Relaxed crystal structures

Pt2B (R3m), relaxed in r2SCAN:
{"group": "R3m", "cell": {"a": 2.93, "c": 15.453}, "sites": [["Pt", "3a", 0, 0, 0], ["Pt", "3a", 0, 0, 0.1786], ["B", "3a", 0, 0, 0.7556]]}

Re3Pt9B4 (P-62m), relaxed in r2SCAN:
{"group": "P-62m", "cell": {"a": 4.872, "c": 20.9}, "sites": [["Re", "6i", 0.3231, 0, 0.0672], ["Pt", "6i", 0.6575, 0, 0.1766], ["Pt", "6i", 0.6723, 0, 0.3144], ["Pt", "6i", 0.3319, 0, 0.4317], ["B", "2c", "1/3", "2/3", 0], ["B", "4h", "1/3", "2/3", 0.2502], ["B", "2d", "1/3", "2/3", 0.5]]}

Re3B (P63/mcm), relaxed in r2SCAN:
{"group": "P6_3/mcm", "cell": {"a": 4.847, "c": 10.342}, "sites": [["Re", "12k", 0.3371, 0, 0.103], ["B", "4c", "1/3", "2/3", 0.25]]}

La2Pt5B2 (P4/mmm), relaxed in LDA:
{"group": "P4/mmm", "cell": {"a": 3.95, "c": 9.667}, "sites": [["La", "1c", 0.5, 0.5, 0], ["La", "1b", 0, 0, 0.5], ["Pt", "1d", 0.5, 0.5, 0.5], ["Pt", "4i", 0, 0.5, 0.2447], ["B", "2g", 0, 0, 0.1621]]}

La2Pt5B2 (P4/mmm), relaxed in r2SCAN:
{"group": "P4/mmm", "cell": {"a": 4.008, "c": 9.655}, "sites": [["La", "1a", 0, 0, 0], ["La", "1b", 0, 0, 0.5], ["Pt", "1c", 0.5, 0.5, 0], ["Pt", "4i", 0, 0.5, 0.2495], ["B", "2h", 0.5, 0.5, 0.3409]]}

La7Pt20B8 (I4/mmm), relaxed in r2SCAN:
{"group": "I4/mmm", "cell": {"a": 4.029, "c": 72.029}, "sites": [["La", "2b", 0, 0, 0.5], ["La", "4e", 0, 0, 0.4288], ["La", "4e", 0, 0, 0.3576], ["La", "4e", 0, 0, 0.2868], ["Pt", "8g", 0, 0.5, 0.0337], ["Pt", "8g", 0, 0.5, 0.1059], ["Pt", "8g", 0, 0.5, 0.1774], ["Pt", "4d", 0, 0.5, 0.25], ["Pt", "4e", 0, 0, 0.0628], ["Pt", "4e", 0, 0, 0.1348], ["Pt", "4e", 0, 0, 0.2063], ["B", "4e", 0, 0, 0.0225], ["B", "4e", 0, 0, 0.0926], ["B", "4e", 0, 0, 0.1643], ["B", "4e", 0, 0, 0.2357]]}

La2Pt5B2 (P4/mmm), relaxed in LDA:
{"group": "P4/mmm", "cell": {"a": 3.961, "c": 9.279}, "sites": [["La", "1a", 0, 0, 0], ["La", "1b", 0, 0, 0.5], ["Pt", "1c", 0.5, 0.5, 0], ["Pt", "4i", 0, 0.5, 0.2492], ["B", "2h", 0.5, 0.5, 0.3512]]}

Sr2Pt5B2 (P4/mmm), relaxed in LDA:
{"group": "P4/mmm", "cell": {"a": 4.084, "c": 9.17}, "sites": [["Sr", "1a", 0, 0, 0], ["Sr", "1b", 0, 0, 0.5], ["Pt", "1c", 0.5, 0.5, 0], ["Pt", "4i", 0, 0.5, 0.2365], ["B", "2h", 0.5, 0.5, 0.2814]]}

Nd9Pt26B10 (I4/mmm), relaxed in r2SCAN:
{"group": "I4/mmm", "cell": {"a": 4.006, "c": 91.523}, "sites": [["Nd", "2b", 0, 0, 0.5], ["Nd", "4e", 0, 0, 0.4449], ["Nd", "4e", 0, 0, 0.3893], ["Nd", "4e", 0, 0, 0.3337], ["Nd", "4e", 0, 0, 0.2788], ["Pt", "8g", 0, 0.5, 0.0258], ["Pt", "8g", 0, 0.5, 0.0819], ["Pt", "8g", 0, 0.5, 0.1377], ["Pt", "8g", 0, 0.5, 0.1934], ["Pt", "4d", 0, 0.5, 0.25], ["Pt", "4e", 0, 0, 0.0483], ["Pt", "4e", 0, 0, 0.1042], ["Pt", "4e", 0, 0, 0.16], ["Pt", "4e", 0, 0, 0.2158], ["B", "4e", 0, 0, 0.0165], ["B", "4e", 0, 0, 0.0714], ["B", "4e", 0, 0, 0.1271], ["B", "4e", 0, 0, 0.1829], ["B", "4e", 0, 0, 0.2385]]}

La9Pt26B10 (I4/mmm), relaxed in r2SCAN:
{"group": "I4/mmm", "cell": {"a": 4.032, "c": 92.532}, "sites": [["La", "2b", 0, 0, 0.5], ["La", "4e", 0, 0, 0.4446], ["La", "4e", 0, 0, 0.3891], ["La", "4e", 0, 0, 0.3336], ["La", "4e", 0, 0, 0.2786], ["Pt", "8g", 0, 0.5, 0.0262], ["Pt", "8g", 0, 0.5, 0.0823], ["Pt", "8g", 0, 0.5, 0.138], ["Pt", "8g", 0, 0.5, 0.1936], ["Pt", "4d", 0, 0.5, 0.25], ["Pt", "4e", 0, 0, 0.0489], ["Pt", "4e", 0, 0, 0.1047], ["Pt", "4e", 0, 0, 0.1604], ["Pt", "4e", 0, 0, 0.2161], ["B", "4e", 0, 0, 0.0174], ["B", "4e", 0, 0, 0.072], ["B", "4e", 0, 0, 0.1277], ["B", "4e", 0, 0, 0.1834], ["B", "4e", 0, 0, 0.2389]]}

La9Pt26B10 (I4mm), relaxed in r2SCAN:
{"group": "I4mm", "cell": {"a": 4.027, "c": 92.858}, "sites": [["La", "2a", 0, 0, 0.5], ["La", "2a", 0, 0, 0.0567], ["La", "2a", 0, 0, 0.1121], ["La", "2a", 0, 0, 0.1674], ["La", "2a", 0, 0, 0.2229], ["La", "2a", 0, 0, 0.2784], ["La", "2a", 0, 0, 0.3339], ["La", "2a", 0, 0, 0.3895], ["La", "2a", 0, 0, 0.4448], ["Pt", "4b", 0, 0.5, 0.028], ["Pt", "4b", 0, 0.5, 0.0852], ["Pt", "4b", 0, 0.5, 0.1405], ["Pt", "4b", 0, 0.5, 0.196], ["Pt", "4b", 0, 0.5, 0.2516], ["Pt", "4b", 0, 0.5, 0.3071], ["Pt", "4b", 0, 0.5, 0.3626], ["Pt", "4b", 0, 0.5, 0.4181], ["Pt", "4b", 0, 0.5, 0.4743], ["Pt", "2a", 0, 0, 0.5628], ["Pt", "2a", 0, 0, 0.6181], ["Pt", "2a", 0, 0, 0.6737], ["Pt", "2a", 0, 0, 0.7292], ["Pt", "2a", 0, 0, 0.7847], ["Pt", "2a", 0, 0, 0.8403], ["Pt", "2a", 0, 0, 0.8958], ["Pt", "2a", 0, 0, 0.9517], ["B", "2a", 0, 0, 0.0185], ["B", "2a", 0, 0, 0.5401], ["B", "2a", 0, 0, 0.5952], ["B", "2a", 0, 0, 0.6508], ["B", "2a", 0, 0, 0.7063], ["B", "2a", 0, 0, 0.7618], ["B", "2a", 0, 0, 0.8173], ["B", "2a", 0, 0, 0.8729], ["B", "2a", 0, 0, 0.9285], ["B", "2a", 0, 0, 0.9827]]}

La5Pt14B6 (P4/mmm), relaxed in r2SCAN:
{"group": "P4/mmm", "cell": {"a": 4.05, "c": 25.58}, "sites": [["La", "1c", 0.5, 0.5, 0], ["La", "2g", 0, 0, 0.2045], ["La", "2g", 0, 0, 0.4036], ["Pt", "4i", 0, 0.5, 0.0994], ["Pt", "4i", 0, 0.5, 0.3046], ["Pt", "2e", 0, 0.5, 0.5], ["Pt", "2h", 0.5, 0.5, 0.2236], ["Pt", "2h", 0.5, 0.5, 0.4233], ["B", "2g", 0, 0, 0.0667], ["B", "2h", 0.5, 0.5, 0.1419], ["B", "2h", 0.5, 0.5, 0.3414]]}

LaPt2B (P4/nmm), relaxed in r2SCAN:
{"group": "P4/nmm", "origin": 2, "cell": {"a": 3.945, "c": 9.282}, "sites": [["Pt", "2a", 0.75, 0.25, 0], ["B", "2c", 0.25, 0.25, 0.1272], ["Pt", "2c", 0.25, 0.25, 0.3642], ["La", "2c", 0.25, 0.25, 0.7169]]}

La15Pt44B16 (P4/mmm), relaxed in r2SCAN:
{"group": "P4/mmm", "cell": {"a": 4.041, "c": 77.041}, "sites": [["La", "1c", 0.5, 0.5, 0], ["La", "2g", 0, 0, 0.0676], ["La", "2g", 0, 0, 0.1341], ["La", "2g", 0, 0, 0.2007], ["La", "2g", 0, 0, 0.2673], ["La", "2g", 0, 0, 0.3341], ["La", "2g", 0, 0, 0.4009], ["La", "2g", 0, 0, 0.4676], ["Pt", "4i", 0, 0.5, 0.0331], ["Pt", "4i", 0, 0.5, 0.1018], ["Pt", "4i", 0, 0.5, 0.1682], ["Pt", "4i", 0, 0.5, 0.2349], ["Pt", "4i", 0, 0.5, 0.3016], ["Pt", "4i", 0, 0.5, 0.3682], ["Pt", "4i", 0, 0.5, 0.4347], ["Pt", "2e", 0, 0.5, 0.5], ["Pt", "2h", 0.5, 0.5, 0.0748], ["Pt", "2h", 0.5, 0.5, 0.1414], ["Pt", "2h", 0.5, 0.5, 0.2081], ["Pt", "2h", 0.5, 0.5, 0.2747], ["Pt", "2h", 0.5, 0.5, 0.3414], ["Pt", "2h", 0.5, 0.5, 0.4079], ["Pt", "2h", 0.5, 0.5, 0.4745], ["B", "2g", 0, 0, 0.022], ["B", "2h", 0.5, 0.5, 0.0476], ["B", "2h", 0.5, 0.5, 0.1138], ["B", "2h", 0.5, 0.5, 0.1805], ["B", "2h", 0.5, 0.5, 0.2472], ["B", "2h", 0.5, 0.5, 0.3138], ["B", "2h", 0.5, 0.5, 0.3804], ["B", "2h", 0.5, 0.5, 0.4472]]}

La15Pt44B16 (I4/mmm), relaxed in r2SCAN:
{"group": "I4/mmm", "cell": {"a": 4.036, "c": 154.131}, "sites": [["La", "2b", 0, 0, 0.5], ["La", "4e", 0, 0, 0.4668], ["La", "4e", 0, 0, 0.4335], ["La", "4e", 0, 0, 0.4001], ["La", "4e", 0, 0, 0.3667], ["La", "4e", 0, 0, 0.3334], ["La", "4e", 0, 0, 0.3001], ["La", "4e", 0, 0, 0.2671], ["Pt", "8g", 0, 0.5, 0.0157], ["Pt", "8g", 0, 0.5, 0.0494], ["Pt", "8g", 0, 0.5, 0.0827], ["Pt", "8g", 0, 0.5, 0.1161], ["Pt", "8g", 0, 0.5, 0.1495], ["Pt", "8g", 0, 0.5, 0.1829], ["Pt", "8g", 0, 0.5, 0.2162], ["Pt", "4d", 0, 0.5, 0.25], ["Pt", "4e", 0, 0, 0.0293], ["Pt", "4e", 0, 0, 0.0628], ["Pt", "4e", 0, 0, 0.0961], ["Pt", "4e", 0, 0, 0.1295], ["Pt", "4e", 0, 0, 0.1629], ["Pt", "4e", 0, 0, 0.1963], ["Pt", "4e", 0, 0, 0.2297], ["B", "4e", 0, 0, 0.0105], ["B", "4e", 0, 0, 0.0432], ["B", "4e", 0, 0, 0.0766], ["B", "4e", 0, 0, 0.11], ["B", "4e", 0, 0, 0.1434], ["B", "4e", 0, 0, 0.1767], ["B", "4e", 0, 0, 0.2101], ["B", "4e", 0, 0, 0.2434]]}

La15Pt44B16 (P4), relaxed in r2SCAN:
{"group": "P4", "cell": {"a": 9.01, "c": 15.488}, "sites": [["La", "1b", 0.5, 0.5, 0.163], ["La", "4d", 0.3005, 0.1006, 0.1618], ["La", "1b", 0.5, 0.5, 0.4965], ["La", "4d", 0.3007, 0.1001, 0.4944], ["La", "1b", 0.5, 0.5, 0.8288], ["La", "4d", 0.2867, 0.0977, 0.8296], ["Pt", "4d", 0.0989, 0.2033, -0.0023], ["Pt", "4d", 0.3021, 0.6032, 0.0008], ["Pt", "2c", 0, 0.5, 0.0016], ["Pt", "4d", 0.1, 0.1998, 0.3335], ["Pt", "4d", 0.3001, 0.5999, 0.334], ["Pt", "2c", 0, 0.5, 0.3341], ["Pt", "4d", 0.1014, 0.204, 0.6664], ["Pt", "4d", 0.3006, 0.6004, 0.6684], ["Pt", "2c", 0, 0.5, 0.6684], ["Pt", "1a", 0, 0, 0.1988], ["Pt", "4d", 0.1997, 0.3999, 0.2008], ["Pt", "1a", 0, 0, 0.5329], ["Pt", "4d", 0.1999, 0.3998, 0.5334], ["Pt", "4d", 0.1966, 0.4055, 0.8667], ["B", "1a", 0, 0, 0.0636], ["B", "4d", 0.2017, 0.4069, 0.064], ["B", "1a", 0, 0, 0.3954], ["B", "4d", 0.2006, 0.3998, 0.3958], ["B", "1a", 0, 0, 0.7028], ["B", "4d", 0.1997, 0.4035, 0.7306], ["B", "1a", 0, 0, 0.9387]]}

La15Pt44B16 (I4mm), relaxed in r2SCAN:
{"group": "I4mm", "cell": {"a": 4.032, "c": 154.496}, "sites": [["La", "2a", 0, 0, 0.5], ["La", "2a", 0, 0, 0.034], ["La", "2a", 0, 0, 0.0673], ["La", "2a", 0, 0, 0.1005], ["La", "2a", 0, 0, 0.1338], ["La", "2a", 0, 0, 0.1671], ["La", "2a", 0, 0, 0.2004], ["La", "2a", 0, 0, 0.2337], ["La", "2a", 0, 0, 0.2671], ["La", "2a", 0, 0, 0.3004], ["La", "2a", 0, 0, 0.3337], ["La", "2a", 0, 0, 0.367], ["La", "2a", 0, 0, 0.4003], ["La", "2a", 0, 0, 0.4337], ["La", "2a", 0, 0, 0.4669], ["Pt", "4b", 0, 0.5, 0.0168], ["Pt", "4b", 0, 0.5, 0.0511], ["Pt", "4b", 0, 0.5, 0.0843], ["Pt", "4b", 0, 0.5, 0.1176], ["Pt", "4b", 0, 0.5, 0.151], ["Pt", "4b", 0, 0.5, 0.1843], ["Pt", "4b", 0, 0.5, 0.2176], ["Pt", "4b", 0, 0.5, 0.2509], ["Pt", "4b", 0, 0.5, 0.2842], ["Pt", "4b", 0, 0.5, 0.3176], ["Pt", "4b", 0, 0.5, 0.3509], ["Pt", "4b", 0, 0.5, 0.3842], ["Pt", "4b", 0, 0.5, 0.4175], ["Pt", "4b", 0, 0.5, 0.4508], ["Pt", "4b", 0, 0.5, 0.4846], ["Pt", "2a", 0, 0, 0.5377], ["Pt", "2a", 0, 0, 0.5709], ["Pt", "2a", 0, 0, 0.6042], ["Pt", "2a", 0, 0, 0.6376], ["Pt", "2a", 0, 0, 0.6709], ["Pt", "2a", 0, 0, 0.7042], ["Pt", "2a", 0, 0, 0.7375], ["Pt", "2a", 0, 0, 0.7708], ["Pt", "2a", 0, 0, 0.8042], ["Pt", "2a", 0, 0, 0.8375], ["Pt", "2a", 0, 0, 0.8708], ["Pt", "2a", 0, 0, 0.9041], ["Pt", "2a", 0, 0, 0.9375], ["Pt", "2a", 0, 0, 0.971], ["B", "2a", 0, 0, 0.0111], ["B", "2a", 0, 0, 0.524], ["B", "2a", 0, 0, 0.5571], ["B", "2a", 0, 0, 0.5905], ["B", "2a", 0, 0, 0.6238], ["B", "2a", 0, 0, 0.6571], ["B", "2a", 0, 0, 0.6904], ["B", "2a", 0, 0, 0.7237], ["B", "2a", 0, 0, 0.7571], ["B", "2a", 0, 0, 0.7904], ["B", "2a", 0, 0, 0.8237], ["B", "2a", 0, 0, 0.857], ["B", "2a", 0, 0, 0.8903], ["B", "2a", 0, 0, 0.9237], ["B", "2a", 0, 0, 0.9571], ["B", "2a", 0, 0, 0.9896]]}
